Relaxed crystal structures

Ti3MoGa2 (Cmmm), relaxed in r2SCAN:
{"group": "Cmmm", "cell": {"a": 4.291, "b": 12.94, "c": 3.369}, "sites": [["Ti", "2a", 0, 0, 0], ["Ti", "4i", 0, 0.3327, 0], ["Mo", "2c", 0.5, 0, 0.5], ["Ga", "4j", 0, 0.1577, 0.5]]}

TiIrSi (Pnma), relaxed in r2SCAN:
{"group": "Pnma", "cell": {"a": 6.259, "b": 3.85, "c": 7.2}, "sites": [["Ti", "4c", 0.0229, 0.25, 0.18], ["Ir", "4c", 0.156, 0.25, 0.5621], ["Si", "4c", 0.2726, 0.25, 0.8764]]}

ErTiSi (P4/nmm), relaxed in r2SCAN:
{"group": "P4/nmm", "origin": 2, "cell": {"a": 3.993, "c": 7.561}, "sites": [["Er", "2c", 0.25, 0.25, 0.3481], ["Ti", "2a", 0.75, 0.25, 0], ["Si", "2c", 0.25, 0.25, 0.7588]]}

Ti3MoGa2 (P-3m1), relaxed in r2SCAN:
{"group": "P-3m1", "cell": {"a": 4.445, "c": 5.45}, "sites": [["Mo", "1a", 0, 0, 0], ["Ti", "1b", 0, 0, 0.5], ["Ti", "2d", "1/3", "2/3", 0.1907], ["Ga", "2d", "1/3", "2/3", 0.7091]]}
